Relaxed point defects in K2SrCu2Ge2Se6 (C2)

Each is one defect in a periodic cell, named by the atoms that it adds and removes. Nearby atoms may have rearranged, and its site needn't be the most stable one. Unless it was free, the lattice is the bulk crystal's, which may come from another functional.

Ge in place of one Cu atom (Cu7Ge9K8Se24Sr4, charge -3), loosely relaxed in r2SCAN:
52
Lattice="0 -12.0879 0 5.9088 -6.044 -8.7153 8.0919 -6.044 8.7349" pbc="T T T"
Ge 5.966 -10.889 -7.486
Ge 6.252 -18.108 -7.112
Se 7.205 -15.842 -6.859
Se 6.877 -8.81 -6.785
Se 6.193 -12.423 -5.681
K 4.824 -15.782 -4.532
K 4.741 -8.231 -4.504
K 8.241 -10.265 -4.374
K 8.345 -14.237 -4.275
Se 5.947 -6.042 -2.417
Se 2.516 -8.099 -2.109
Se 2.408 -4.324 -2.121
Se 9.342 -20.234 -2.004
Se 2.261 -12.145 -2.023
Se 9.421 -16.227 -1.899
Se 9.264 -12.103 -1.872
Se 5.826 -10.275 -1.916
Se 5.902 -14.206 -1.843
Cu 3.49 -10.173 -1.554
Cu 7.085 -16.23 -1.543
Cu 10.56 -10.13 -1.366
Ge 10.519 -18.265 -1.349
Ge 3.771 -6.157 -1.326
Ge 6.978 -12.199 -1.155
Sr 6.833 -7.997 -0.116
Sr 3.294 -14.277 -0.007
Sr 0.141 -7.828 -0.028
Sr 10.661 -14.035 0.075
Ge 10.435 -18.286 1.1
Ge 3.307 -6.183 1.151
Ge 6.913 -12.18 1.284
Cu 7.02 -16.168 1.396
Cu 10.335 -10.304 1.367
Cu 3.607 -10.057 1.577
Se 11.448 -20.334 1.694
Se 4.712 -4.258 1.788
Se 8.202 -18.17 1.905
Se 11.547 -16.357 1.927
Se 8.044 -10.186 1.896
Se 8.114 -14.128 1.992
Se 4.635 -12.154 2.017
Se 11.83 -12.007 2.03
Se 4.723 -8.006 2.03
K 5.683 -14.411 4.276
K 9.225 -16.133 4.414
K 5.823 -9.959 4.37
K 9.319 -8.211 4.358
Se 6.789 -12.221 6.437
Se 6.96 -16.301 6.84
Se 7.214 -8.236 6.932
Cu 8.248 -10.5 7.584
Ge 8.162 -18.211 7.788

Ge in place of one Cu atom (Cu7Ge9K8Se24Sr4, charge -2, atomic moments summing to 0.7 μB), loosely relaxed in r2SCAN:
52
Lattice="0 -12.0879 0 5.9088 -6.044 -8.7153 8.0919 -6.044 8.7349" pbc="T T T"
Ge 5.966 -10.705 -7.533
Ge 6.013 -6.096 -7.311
Se 7.18 -16.083 -6.768
Se 6.868 -8.486 -6.762
Se 6.252 -12.304 -5.781
K 4.792 -15.89 -4.473
K 8.208 -10.163 -4.375
K 4.687 -8.262 -4.421
K 8.321 -14.224 -4.289
Se 5.973 -6.072 -2.386
Se 2.481 -8.109 -2.057
Se 2.422 -4.317 -2.128
Se 9.365 -20.208 -1.988
Se 2.256 -12.16 -1.992
Se 9.423 -16.257 -1.927
Se 5.94 -14.199 -1.894
Se 9.272 -12.086 -1.946
Se 5.802 -10.274 -1.914
Cu 7.084 -16.243 -1.53
Cu 3.469 -10.175 -1.503
Cu 10.531 -10.118 -1.399
Ge 10.551 -18.256 -1.312
Ge 3.778 -6.163 -1.313
Ge 7 -12.189 -1.197
Sr 6.858 -8.004 -0.071
Sr 3.408 -14.306 -0.024
Sr 10.564 -14.069 0.012
Sr 0.198 -7.894 0.089
Ge 10.477 -18.282 1.132
Ge 6.944 -12.19 1.242
Ge 3.316 -6.162 1.167
Cu 7.045 -16.183 1.38
Cu 10.362 -10.261 1.369
Cu 3.595 -10.1 1.535
Se 11.495 -20.317 1.766
Se 11.585 -16.308 1.915
Se 8.072 -10.212 1.897
Se 4.73 -4.253 1.854
Se 8.254 -18.164 1.952
Se 8.113 -14.138 1.98
Se 4.676 -12.17 1.984
Se 4.668 -8.056 2.026
Se 11.734 -12.074 2.059
K 5.701 -14.366 4.287
K 9.239 -16.111 4.431
K 5.828 -10.033 4.353
K 9.331 -8.236 4.361
Se 6.852 -12.234 6.535
Se 6.944 -16.294 6.872
Se 7.154 -8.258 6.898
Cu 8.261 -10.44 7.521
Ge 8.119 -18.255 7.647

Ge in place of one Cu atom (Cu7Ge9K8Se24Sr4, charge +2, atomic moments summing to 0.8 μB), relaxed in r2SCAN:
52
Lattice="0 -12.0879 0 5.9088 -6.044 -8.7153 8.0919 -6.044 8.7349" pbc="T T T"
Ge 5.9 -10.206 -7.878
Ge 5.849 -6.159 -7.526
Se 6.937 -8.219 -6.759
Se 7.137 -16.428 -6.719
Se 7.134 -12.083 -6.71
K 4.724 -16.098 -4.354
K 8.225 -14.279 -4.302
K 8.221 -10.06 -4.294
K 4.698 -8.197 -4.294
Se 2.256 -12.137 -2.007
Se 9.267 -12.123 -1.984
Se 5.784 -6.085 -1.975
Se 2.347 -4.217 -1.957
Se 9.409 -20.226 -1.919
Se 9.345 -16.338 -1.929
Se 5.963 -14.197 -1.94
Se 5.805 -10.298 -1.927
Se 2.419 -8.136 -1.936
Cu 7.038 -16.239 -1.381
Cu 3.499 -10.188 -1.414
Cu 10.486 -10.172 -1.376
Ge 3.521 -6.152 -1.25
Ge 10.54 -18.256 -1.247
Ge 7.024 -12.198 -1.198
Sr 10.418 -14.17 0.022
Sr 3.58 -14.138 -0.014
Sr 0.019 -8.285 0.002
Sr 6.99 -8.166 0.042
Ge 10.521 -18.298 1.193
Ge 6.985 -12.191 1.247
Ge 3.52 -6.125 1.186
Cu 6.993 -16.232 1.386
Cu 3.511 -10.167 1.364
Cu 10.494 -10.209 1.426
Se 11.597 -20.258 1.959
Se 8.293 -18.129 2.002
Se 11.768 -16.378 2.013
Se 8.047 -14.188 1.999
Se 11.726 -12.157 2.034
Se 4.733 -12.104 2.022
Se 8.2 -10.295 1.988
Se 4.526 -8.115 1.976
Se 4.691 -4.229 1.95
K 9.252 -16.06 4.42
K 5.743 -14.281 4.36
K 5.794 -10.066 4.356
K 9.3 -8.194 4.354
Se 6.884 -12.224 6.698
Se 6.872 -16.378 6.773
Se 6.974 -8.165 6.785
Cu 8.093 -10.238 7.225
Ge 8.101 -18.274 7.478

Ge in place of one Se atom (Cu8Ge9K8Se23Sr4, charge +2), loosely relaxed in r2SCAN:
52
Lattice="0 -12.0879 0 5.9088 -6.044 -8.7153 8.0919 -6.044 8.7349" pbc="T T T"
Ge 5.949 -6.164 -7.481
Cu 5.999 -10.139 -7.265
Se 7.02 -16.302 -6.67
Se 7.183 -12.144 -6.716
Se 7.105 -8.103 -6.694
K 4.684 -16.124 -4.317
K 8.174 -14.322 -4.34
K 8.23 -10.087 -4.325
K 4.71 -8.243 -4.337
Se 2.205 -12.423 -2.172
Se 9.386 -12.21 -2.097
Se 2.266 -4.523 -2.075
Se 5.792 -6.178 -2.017
Se 9.462 -20.298 -1.891
Se 9.303 -16.382 -1.885
Se 5.942 -14.224 -1.872
Se 5.863 -10.339 -1.556
Se 2.449 -8.396 -1.584
Cu 3.432 -10.583 -1.498
Cu 6.992 -16.293 -1.392
Cu 10.552 -10.256 -1.356
Ge 10.521 -18.284 -1.161
Ge 7.233 -12.36 -1.158
Ge 3.579 -6.276 -1.192
Sr 3.351 -14.501 -0.159
Sr 13.774 -20.24 0.103
Sr 10.427 -14.222 0.113
Sr 7.175 -7.967 0.113
Ge 4.615 -10.955 0.612
Cu 2.809 -9.371 0.645
Ge 7.015 -12.069 1.249
Ge 3.518 -6.155 1.245
Ge 10.533 -18.21 1.301
Cu 7.051 -16.145 1.444
Cu 10.646 -10.177 1.454
Se 8.325 -10.226 1.905
Se 4.598 -8.282 1.912
Se 11.776 -16.313 1.994
Se 11.791 -12.171 2.023
Se 4.743 -4.267 1.984
Se 8.293 -18.055 2.107
Se 7.967 -14.082 2.126
Se 11.547 -20.18 2.157
K 9.13 -8.324 4.349
K 9.338 -16.067 4.439
K 5.805 -10.067 4.438
K 5.812 -14.41 4.497
Se 6.834 -12.177 6.709
Se 6.956 -16.414 6.823
Se 6.986 -8.258 6.922
Cu 8.12 -10.273 7.381
Ge 8.11 -6.262 7.527

Ge in place of one Se atom (Cu8Ge9K8Se23Sr4, charge +4), relaxed in r2SCAN:
52
Lattice="0 -12.0879 0 5.9088 -6.044 -8.7153 8.0919 -6.044 8.7349" pbc="T T T"
Ge 5.661 -9.044 -8.126
Ge 5.678 -6.171 -7.48
Se 7.138 -12.162 -6.616
Se 7.228 -16.898 -6.401
K 4.75 -16.027 -4.317
K 8.306 -14.234 -4.326
K 8.133 -9.98 -4.345
K 4.72 -8.054 -4.295
Se 9.278 -11.996 -2.06
Se 9.372 -16.315 -2
Se 6.046 -14.116 -1.965
Se 2.407 -7.999 -1.997
Se 9.458 -20.179 -1.926
Se 5.795 -10.202 -1.915
Se 5.812 -6.021 -1.935
Se 2.491 -4.072 -1.904
Se 2.327 -12.062 -1.811
Cu 7.066 -16.173 -1.381
Cu 10.527 -10.104 -1.383
Cu 3.49 -10.028 -1.372
Ge 10.52 -18.199 -1.217
Ge 7.048 -12.09 -1.223
Ge 3.559 -6.086 -1.202
Sr 10.163 -14.076 -0.026
Sr 3.821 -14.158 0.069
Sr 7.023 -8.105 0.054
Sr 0.382 -8.559 0.24
Cu 13.507 -17.551 0.654
Ge 10.429 -18.204 1.198
Ge 7.082 -12.139 1.241
Ge 3.458 -6.17 1.227
Cu 10.546 -9.927 1.341
Cu 6.929 -16.209 1.421
Cu 3.43 -10.321 1.38
Se 11.781 -16.169 1.841
Se 4.46 -8.257 1.834
Se 11.714 -20.05 1.982
Se 8.01 -14.177 2.046
Se 11.574 -12.019 1.991
Se 8.314 -10.245 2.016
Se 8.266 -18.083 2.099
Se 4.868 -12.078 2.096
Se 4.654 -4.311 2.077
K 5.807 -14.259 4.429
K 5.905 -10.008 4.389
K 9.441 -8.09 4.413
K 9.318 -16.014 4.452
Se 6.918 -16.268 6.864
Se 7.013 -12.216 7.119
Se 6.997 -8.165 7.054
Cu 8.317 -10.248 7.213
Ge 8.157 -18.141 7.54

Ge in place of one Se atom (Cu8Ge9K8Se23Sr4, charge -2), loosely relaxed in r2SCAN:
52
Lattice="0 -12.0879 0 5.9088 -6.044 -8.7153 8.0919 -6.044 8.7349" pbc="T T T"
Ge 6.007 -6.331 -7.391
Cu 5.886 -10.309 -6.984
Ge 7.164 -8.351 -6.865
Se 7.036 -16.28 -6.803
Se 7.139 -12.312 -6.605
K 4.687 -16.149 -4.4
K 8.296 -14.387 -4.358
K 4.758 -8.178 -4.398
K 8.234 -10.18 -4.345
Se 5.975 -14.149 -2.099
Se 9.298 -20.244 -1.976
Se 2.259 -12.044 -2.047
Se 5.848 -10.282 -1.967
Se 2.438 -8.106 -1.981
Se 5.746 -6.07 -1.953
Se 9.306 -16.327 -1.883
Se 9.325 -12.189 -1.936
Se 2.222 -4.23 -1.932
Cu 10.479 -10.158 -1.454
Cu 6.982 -16.202 -1.442
Cu 3.529 -10.139 -1.445
Ge 10.47 -18.304 -1.213
Ge 7.049 -12.201 -1.239
Ge 3.466 -6.091 -1.214
Cu 0.558 -3.021 -0.378
Sr 3.617 -14.137 -0.116
Sr 10.708 -14.255 0.047
Sr 6.959 -8.168 0.01
Ge 6.966 -12.218 1.214
Ge 3.445 -6.18 1.24
Ge 10.404 -18.291 1.252
Cu 6.961 -16.257 1.434
Cu 10.445 -10.229 1.418
Cu 3.444 -10.171 1.466
Se 11.528 -20.283 1.923
Se 8.082 -14.22 1.881
Se 4.651 -4.246 1.923
Se 8.142 -18.232 2.046
Se 11.649 -16.432 2.048
Se 4.714 -12.13 1.994
Se 11.717 -12.124 1.993
Se 8.148 -10.304 1.961
Se 4.602 -8.147 1.957
K 5.702 -14.243 4.335
K 9.249 -16.067 4.359
K 5.853 -10.052 4.423
K 9.365 -8.186 4.398
Se 6.871 -16.244 6.694
Se 6.745 -12.155 6.711
Se 7.143 -8.094 6.738
Ge 8.092 -18.14 7.585
Sr 8.045 -14.169 8.674

Ge in place of one Se atom (Cu8Ge9K8Se23Sr4, charge -4), relaxed in r2SCAN:
52
Lattice="0 -12.0879 0 5.9088 -6.044 -8.7153 8.0919 -6.044 8.7349" pbc="T T T"
Cu 6.958 -9.734 -7.41
Ge 6.011 -6.136 -7.369
Se 6.777 -16.001 -6.909
Se 7.377 -12.095 -6.633
Ge 7.413 -7.754 -6.243
K 4.65 -8.368 -4.512
K 4.626 -16.137 -4.376
K 8.265 -14.302 -4.34
K 8.304 -10.134 -4.225
Se 2.218 -12.15 -2.053
Se 5.718 -6.156 -2.054
Se 9.438 -20.172 -1.964
Se 5.933 -14.174 -2.036
Se 2.363 -8.174 -1.994
Se 9.262 -16.329 -1.931
Se 9.273 -12.167 -1.92
Se 5.832 -10.369 -1.93
Se 2.129 -4.337 -1.844
Cu 6.936 -16.265 -1.496
Cu 3.495 -10.211 -1.545
Cu 10.456 -10.155 -1.352
Ge 3.484 -6.209 -1.222
Ge 10.466 -18.197 -0.968
Ge 7.031 -12.263 -0.985
Sr 3.524 -14.247 -0.105
Sr 13.843 -19.837 0.002
Sr 10.667 -14.258 -0.018
Sr 7.094 -8.256 -0.017
Ge 3.63 -6.293 1.231
Se 12.702 -16.082 1.26
Cu 10.672 -10.079 1.41
Ge 10.438 -17.923 1.616
Cu 7.097 -16.323 1.552
Ge 6.852 -12.282 1.56
Cu 3.19 -10.268 1.68
Se 4.613 -8.399 1.85
Se 8.261 -14.322 1.929
Se 8.355 -10.372 1.857
Se 4.756 -4.3 1.868
Se 11.607 -20.097 2.04
Se 11.756 -12.116 1.965
Se 7.943 -18.431 2.106
Se 3.648 -12.483 2.339
K 5.744 -10.182 4.232
K 5.751 -14.204 4.272
K 9.292 -8.323 4.31
K 9.088 -16.28 4.366
Se 6.697 -12.008 6.601
Se 7.016 -7.997 6.558
Se 6.878 -16.163 6.839
Ge 8.042 -18.157 7.576
Cu 7.832 -10.03 7.746

Ge in place of one Se atom (Cu8Ge9K8Se23Sr4, charge +1, atomic moments summing to 0.6 μB), loosely relaxed in r2SCAN:
52
Lattice="0 -12.0879 0 5.9088 -6.044 -8.7153 8.0919 -6.044 8.7349" pbc="T T T"
Ge 5.977 -6.146 -7.504
Cu 5.905 -10.103 -7.269
Se 7.109 -16.306 -6.726
Se 7.139 -12.048 -6.693
Se 7.079 -8.107 -6.731
K 8.127 -14.297 -4.385
K 4.718 -16.163 -4.337
K 8.213 -10.045 -4.306
K 4.683 -8.248 -4.302
Se 2.157 -12.366 -2.266
Se 9.434 -12.234 -2.188
Se 2.265 -4.51 -2.092
Se 5.775 -6.203 -1.972
Se 9.315 -16.382 -1.895
Se 5.98 -14.279 -1.933
Se 9.406 -20.293 -1.836
Se 5.865 -10.46 -1.597
Cu 3.454 -10.619 -1.457
Se 2.542 -8.401 -1.487
Cu 7.009 -16.334 -1.41
Cu 10.515 -10.259 -1.381
Ge 7.286 -12.419 -1.219
Ge 10.503 -18.287 -1.139
Ge 3.566 -6.231 -1.11
Sr 3.363 -14.391 -0.225
Sr 13.886 -20.216 0.132
Sr 10.416 -14.201 0.093
Sr 7.022 -8.089 0.149
Ge 4.621 -11.379 0.59
Cu 3.176 -9.435 0.791
Ge 7.027 -12.151 1.185
Ge 10.502 -18.223 1.317
Ge 3.505 -5.998 1.329
Cu 7.054 -16.178 1.495
Cu 10.644 -10.17 1.46
Se 8.316 -10.289 1.886
Se 11.694 -16.292 2.012
Se 11.815 -12.159 1.999
Se 4.72 -4.063 1.954
Se 11.577 -20.178 2.142
Se 8.249 -18.126 2.095
Se 8.006 -14.109 2.144
Se 4.559 -7.976 2.097
K 9.144 -8.372 4.317
K 9.29 -16.041 4.446
K 5.763 -10.079 4.363
K 5.786 -14.375 4.52
Se 6.822 -12.184 6.736
Se 6.932 -16.363 6.858
Se 6.966 -8.234 6.881
Cu 8.105 -10.25 7.336
Ge 8.094 -6.237 7.497

Ge in place of one Se atom (Cu8Ge9K8Se23Sr4, charge +3, atomic moments summing to 0.7 μB), loosely relaxed in r2SCAN:
52
Lattice="0 -12.0879 0 5.9088 -6.044 -8.7153 8.0919 -6.044 8.7349" pbc="T T T"
Ge 5.76 -9.033 -8.123
Ge 5.675 -6.281 -7.471
Se 7.141 -12.236 -6.607
Se 7.206 -16.902 -6.416
K 4.771 -16.03 -4.345
K 8.313 -14.283 -4.327
K 8.137 -10.011 -4.348
K 4.691 -8.027 -4.308
Se 9.388 -16.298 -1.966
Se 6.048 -14.112 -1.969
Se 9.282 -12.004 -2.043
Se 2.399 -8.016 -1.978
Se 2.521 -4.093 -1.975
Se 9.464 -20.171 -1.915
Se 5.795 -10.196 -1.917
Se 5.815 -6.026 -1.937
Se 2.301 -12.065 -1.836
Cu 7.07 -16.172 -1.381
Cu 10.542 -10.104 -1.382
Cu 3.483 -10.048 -1.372
Ge 10.535 -18.194 -1.197
Ge 7.048 -12.084 -1.215
Ge 3.557 -6.092 -1.207
Sr 3.783 -14.152 0.023
Sr 10.223 -14.061 0.008
Sr 7.032 -8.091 0.05
Sr 0.323 -8.588 0.247
Cu 13.541 -17.517 0.654
Ge 10.464 -18.177 1.221
Ge 3.455 -6.184 1.226
Ge 7.051 -12.132 1.25
Cu 6.923 -16.204 1.438
Cu 3.413 -10.295 1.392
Cu 10.509 -9.922 1.367
Se 4.489 -8.247 1.845
Se 11.801 -16.147 1.863
Se 11.694 -20.058 2
Se 8.009 -14.167 2.035
Se 11.56 -11.988 1.99
Se 8.258 -10.225 2.022
Se 8.277 -18.072 2.094
Se 4.827 -12.089 2.085
Se 4.631 -4.293 2.051
K 9.341 -16.01 4.434
K 5.796 -14.237 4.413
K 5.894 -10.017 4.402
K 9.415 -8.087 4.419
Se 6.924 -16.262 6.787
Se 7.029 -12.213 7.126
Se 7.013 -8.156 7.058
Cu 8.347 -10.245 7.222
Ge 8.134 -18.111 7.568

Ge in place of one Se atom (Cu8Ge9K8Se23Sr4, charge -1, atomic moments summing to 0.6 μB), relaxed in r2SCAN:
52
Lattice="0 -12.0879 0 5.9088 -6.044 -8.7153 8.0919 -6.044 8.7349" pbc="T T T"
Ge 5.971 -6.259 -7.465
Cu 5.822 -10.471 -7.156
Ge 6.958 -8.407 -6.864
Se 7.075 -16.304 -6.799
Se 7.159 -12.328 -6.579
K 4.702 -16.128 -4.384
K 8.295 -14.4 -4.326
K 8.246 -10.176 -4.33
K 4.725 -8.187 -4.337
Se 5.959 -14.156 -2.05
Se 9.325 -20.236 -1.966
Se 9.314 -12.182 -1.95
Se 2.253 -12.047 -2.016
Se 5.839 -10.286 -1.964
Se 2.424 -8.096 -1.967
Se 5.738 -6.065 -1.952
Se 9.31 -16.333 -1.884
Se 2.24 -4.222 -1.944
Cu 6.991 -16.208 -1.435
Cu 10.474 -10.163 -1.443
Cu 3.524 -10.129 -1.443
Ge 10.491 -18.292 -1.222
Ge 7.045 -12.198 -1.232
Ge 3.469 -6.092 -1.203
Cu 0.548 -3.074 -0.424
Sr 3.599 -14.151 -0.093
Sr 10.653 -14.241 0.021
Sr 6.97 -8.167 0.008
Ge 10.415 -18.296 1.231
Ge 6.984 -12.213 1.217
Ge 3.461 -6.168 1.249
Cu 6.977 -16.249 1.412
Cu 3.48 -10.172 1.444
Cu 10.49 -10.22 1.423
Se 11.558 -20.261 1.943
Se 8.087 -14.212 1.891
Se 4.663 -4.234 1.937
Se 8.174 -18.218 2.042
Se 11.614 -16.41 2.047
Se 4.73 -12.128 1.998
Se 11.751 -12.145 2.003
Se 8.183 -10.304 1.952
Se 4.604 -8.135 1.96
K 9.242 -16.06 4.375
K 5.74 -14.208 4.356
K 5.864 -10.053 4.414
K 9.363 -8.185 4.391
Se 6.864 -16.24 6.704
Se 7.126 -8.081 6.731
Se 6.78 -12.118 6.752
Ge 8.073 -18.127 7.535
Sr 8.06 -14.179 8.687

Ge in place of one Se atom (Cu8Ge9K8Se23Sr4, charge -3, atomic moments summing to 0.6 μB), loosely relaxed in r2SCAN:
52
Lattice="0 -12.0879 0 5.9088 -6.044 -8.7153 8.0919 -6.044 8.7349" pbc="T T T"
Cu 6.908 -9.848 -7.357
Ge 5.968 -6.1 -7.366
Se 6.776 -15.997 -6.862
Se 7.365 -12.146 -6.619
Ge 7.366 -7.774 -6.273
K 4.644 -8.333 -4.48
K 4.614 -16.116 -4.347
K 8.282 -14.3 -4.323
K 8.295 -10.15 -4.208
Se 5.723 -6.151 -2.055
Se 9.442 -20.181 -1.962
Se 5.941 -14.177 -2.04
Se 2.23 -12.15 -2.03
Se 2.38 -8.198 -1.997
Se 9.264 -16.321 -1.932
Se 9.257 -12.153 -1.901
Se 5.843 -10.346 -1.93
Se 2.104 -4.372 -1.833
Cu 6.935 -16.266 -1.494
Cu 3.517 -10.223 -1.528
Cu 10.46 -10.159 -1.345
Ge 3.486 -6.231 -1.231
Ge 10.483 -18.199 -1.051
Ge 7.009 -12.252 -0.988
Sr 3.532 -14.311 -0.161
Sr 13.901 -19.894 -0.034
Sr 10.607 -14.207 -0.029
Sr 7.095 -8.241 -0.022
Ge 3.62 -6.311 1.22
Se 12.633 -16.042 1.302
Cu 10.651 -10.039 1.413
Ge 10.535 -17.946 1.481
Cu 7.079 -16.302 1.526
Ge 6.851 -12.25 1.558
Cu 3.185 -10.289 1.653
Se 4.609 -8.407 1.841
Se 8.237 -14.299 1.942
Se 8.335 -10.318 1.888
Se 4.754 -4.333 1.889
Se 11.638 -20.074 2.033
Se 8.094 -18.35 2.049
Se 11.725 -12.086 1.978
Se 3.607 -12.541 2.248
K 5.747 -14.201 4.274
K 5.75 -10.173 4.254
K 9.289 -8.302 4.325
K 9.101 -16.245 4.392
Se 6.737 -12.012 6.616
Se 7.021 -8.006 6.613
Se 6.884 -16.188 6.854
Ge 8.065 -18.16 7.586
Cu 7.828 -10.031 7.777

Se in place of one K atom (Cu8Ge8K7Se25Sr4, charge +1), relaxed in r2SCAN:
52
Lattice="0 -12.0879 0 5.9088 -6.044 -8.7153 8.0919 -6.044 8.7349" pbc="T T T"
Ge 5.851 -6.144 -7.523
Cu 5.877 -10.224 -7.363
Se 7.149 -16.387 -6.853
Se 7.146 -12.145 -6.799
Se 6.893 -8.164 -6.797
K 4.574 -8.048 -4.466
K 7.889 -14.456 -4.411
K 8.156 -10.03 -4.41
Se 4.189 -15.167 -3.106
Se 9.159 -12.194 -2.107
Se 2.191 -12.096 -2.052
Se 5.813 -6.254 -2.076
Se 9.475 -20.231 -1.979
Se 9.441 -16.372 -1.988
Se 5.701 -10.34 -2.013
Se 2.375 -8.117 -1.985
Se 2.42 -4.248 -1.899
Se 5.998 -14.543 -1.607
Cu 10.424 -10.255 -1.439
Cu 3.41 -10.166 -1.419
Cu 7.215 -16.624 -1.322
Ge 10.618 -18.273 -1.209
Ge 6.972 -12.13 -1.206
Ge 3.648 -6.298 -1.185
Sr 13.974 -20.325 0.033
Sr 10.546 -14.164 -0.048
Sr 7.023 -8.227 -0.009
Sr 3.384 -14.019 0.102
Ge 10.542 -18.264 1.234
Ge 7.009 -12.216 1.253
Ge 3.517 -6.168 1.251
Cu 6.995 -16.27 1.371
Cu 3.534 -10.181 1.36
Cu 10.523 -10.092 1.435
Se 8.251 -18.201 1.914
Se 11.674 -16.308 1.924
Se 8.103 -14.226 1.869
Se 11.704 -12.07 1.928
Se 8.222 -10.304 1.934
Se 4.681 -4.214 1.883
Se 11.636 -20.194 2.049
Se 4.776 -12.107 2.038
Se 4.586 -8.146 1.992
K 9.268 -16.12 4.313
K 5.833 -14.267 4.327
K 5.84 -10.033 4.337
K 9.308 -8.185 4.301
Se 6.822 -16.337 6.728
Se 6.991 -12.136 6.715
Se 7.021 -8.096 6.665
Cu 8.02 -10.103 7.353
Ge 8.06 -18.204 7.489

Se in place of one K atom (Cu8Ge8K7Se25Sr4, charge -1), loosely relaxed in r2SCAN:
52
Lattice="0 -12.0879 0 5.9088 -6.044 -8.7153 8.0919 -6.044 8.7349" pbc="T T T"
Ge 5.974 -6.242 -7.542
Cu 5.956 -10.258 -7.371
Se 7.026 -8.211 -6.861
Se 7.115 -16.395 -6.771
Se 7.11 -12.215 -6.652
Se 3.257 -7.041 -4.731
K 8.237 -14.269 -4.354
K 4.792 -16.413 -4.298
K 7.864 -9.92 -4.311
Se 9.443 -20.295 -1.958
Se 9.309 -16.41 -2.037
Se 5.937 -14.109 -2.039
Se 2.328 -12.154 -1.979
Se 9.265 -12.122 -1.998
Se 2.528 -8.087 -1.921
Se 5.801 -10.217 -1.843
Se 2.346 -4.233 -1.832
Se 5.88 -5.998 -1.681
Cu 3.491 -10.176 -1.368
Cu 10.579 -10.219 -1.44
Cu 7.044 -16.07 -1.282
Ge 10.52 -18.305 -1.242
Ge 7.006 -12.142 -1.219
Ge 3.583 -6.129 -1.116
Sr 10.495 -14.33 -0.102
Sr 3.623 -14.248 0.036
Sr 0.074 -8.184 -0.027
Sr 7.08 -8.194 0.12
Ge 10.539 -18.279 1.207
Ge 7.017 -12.291 1.218
Ge 3.455 -6.209 1.314
Cu 6.872 -16.422 1.377
Cu 10.485 -10.12 1.424
Cu 3.525 -10.261 1.457
Se 8.022 -14.37 1.786
Se 11.694 -12.169 1.782
Se 11.664 -20.259 1.949
Se 11.753 -16.378 1.866
Se 8.227 -10.402 2.033
Se 4.588 -8.207 1.993
Se 8.321 -18.211 2.105
Se 4.784 -12.204 2.061
Se 4.616 -4.321 2.128
K 9.664 -15.927 4.296
K 5.882 -14.383 4.365
K 5.846 -10.111 4.367
K 9.449 -8.271 4.409
Se 6.873 -12.197 6.704
Se 7.058 -8.172 6.702
Se 6.982 -16.351 6.758
Cu 8.095 -10.236 7.311
Ge 8.153 -18.283 7.467

Se in place of one K atom (Cu8Ge8K7Se25Sr4, charge -3), relaxed in r2SCAN:
52
Lattice="0 -12.0879 0 5.9088 -6.044 -8.7153 8.0919 -6.044 8.7349" pbc="T T T"
Ge 5.991 -6.18 -7.758
Cu 6.118 -10.152 -7.441
Se 7.068 -8.033 -6.726
Se 7.106 -12.163 -6.537
K 7.632 -14.706 -4.667
Se 4.687 -16.072 -4.368
K 4.623 -7.249 -4.431
K 7.884 -10.032 -4.241
Se 9.083 -16.371 -2.286
Se 2.325 -12.212 -2.193
Se 5.81 -13.927 -2.11
Se 9.174 -12.096 -2.072
Se 9.336 -20.314 -1.926
Se 2.326 -8.068 -1.941
Cu 6.787 -16.043 -1.707
Se 5.684 -10.107 -1.61
Se 5.667 -6.016 -1.61
Cu 10.572 -10.231 -1.536
Cu 3.298 -10.194 -1.292
Se 1.979 -4.257 -1.27
Ge 10.303 -18.199 -1.229
Ge 6.963 -12.094 -1.149
Ge 3.38 -6.161 -0.985
Sr 10.398 -14.377 -0.307
Sr 13.762 -20.123 0.026
Sr 3.613 -14.131 0.031
Sr 7.094 -8.069 0.245
Ge 10.769 -18.391 1.235
Ge 7.149 -12.229 1.288
Se 1.435 -10.288 1.277
Cu 3.802 -10.271 1.275
Se 11.753 -12.225 1.427
Ge 3.444 -6.238 1.429
Cu 7.032 -16.39 1.663
Se 11.854 -16.215 1.675
Cu 10.654 -10.168 1.657
Se 8.184 -14.293 1.921
Se 4.897 -12.211 2.105
Se 8.331 -10.307 2.09
Se 4.596 -8.185 2.144
Se 4.678 -4.284 2.055
Se 8.477 -18.221 2.181
Se 11.998 -20.54 2.564
K 9.651 -16.092 4.27
K 5.776 -10.078 4.344
K 5.787 -14.386 4.377
K 9.73 -8.747 4.673
Se 6.977 -8.162 6.523
Se 6.648 -12.179 6.581
Se 6.984 -16.334 6.661
Ge 8.157 -18.327 7.278
Cu 7.697 -10.246 7.46

Se in place of one K atom (Cu8Ge8K7Se25Sr4, charge -2, atomic moments summing to 0.7 μB), loosely relaxed in r2SCAN:
52
Lattice="0 -12.0879 0 5.9088 -6.044 -8.7153 8.0919 -6.044 8.7349" pbc="T T T"
Sr 5.925 -14.302 -8.691
Ge 5.911 -6.2 -7.552
Cu 5.98 -10.25 -7.387
Se 7.04 -8.203 -6.892
Se 7.213 -16.378 -6.772
Se 7.124 -12.216 -6.656
K 8.238 -14.287 -4.365
K 4.779 -16.493 -4.34
K 7.9 -9.911 -4.342
Se 2.452 -12.19 -2.171
Se 9.31 -16.396 -1.981
Se 5.957 -14.119 -2.046
Se 9.301 -12.122 -2.026
Se 9.463 -20.311 -1.938
Se 5.864 -10.217 -1.846
Se 2.337 -4.256 -1.8
Se 2.495 -8.184 -1.747
Se 5.852 -6.027 -1.726
Cu 3.557 -10.256 -1.369
Cu 10.654 -10.229 -1.449
Cu 7.021 -16.101 -1.283
Ge 10.522 -18.308 -1.22
Ge 7.049 -12.155 -1.229
Ge 3.56 -6.171 -1.111
Sr 10.578 -14.267 -0.081
Sr 3.583 -14.202 -0.015
Sr 7.076 -8.161 0.108
Ge 10.538 -18.257 1.227
Ge 7.02 -12.287 1.209
Ge 3.477 -6.19 1.321
Cu 6.899 -16.388 1.403
Cu 3.619 -10.177 1.447
Cu 10.397 -10.135 1.42
Se 8.057 -14.349 1.773
Se 11.774 -16.363 1.873
Se 11.532 -12.152 1.936
Se 11.598 -20.275 1.95
Se 4.778 -12.198 2.015
Se 8.127 -10.35 2.03
Se 8.315 -18.204 2.11
Se 4.667 -8.131 2.062
Se 4.624 -4.264 2.083
Se 10.957 -13.006 4.156
K 9.66 -15.948 4.316
K 5.908 -14.361 4.352
K 5.799 -10.156 4.389
K 9.426 -8.341 4.397
Se 7.055 -8.172 6.636
Se 7.039 -16.364 6.665
Se 6.874 -12.209 6.733
Cu 8.078 -10.218 7.286
Ge 8.269 -18.299 7.415
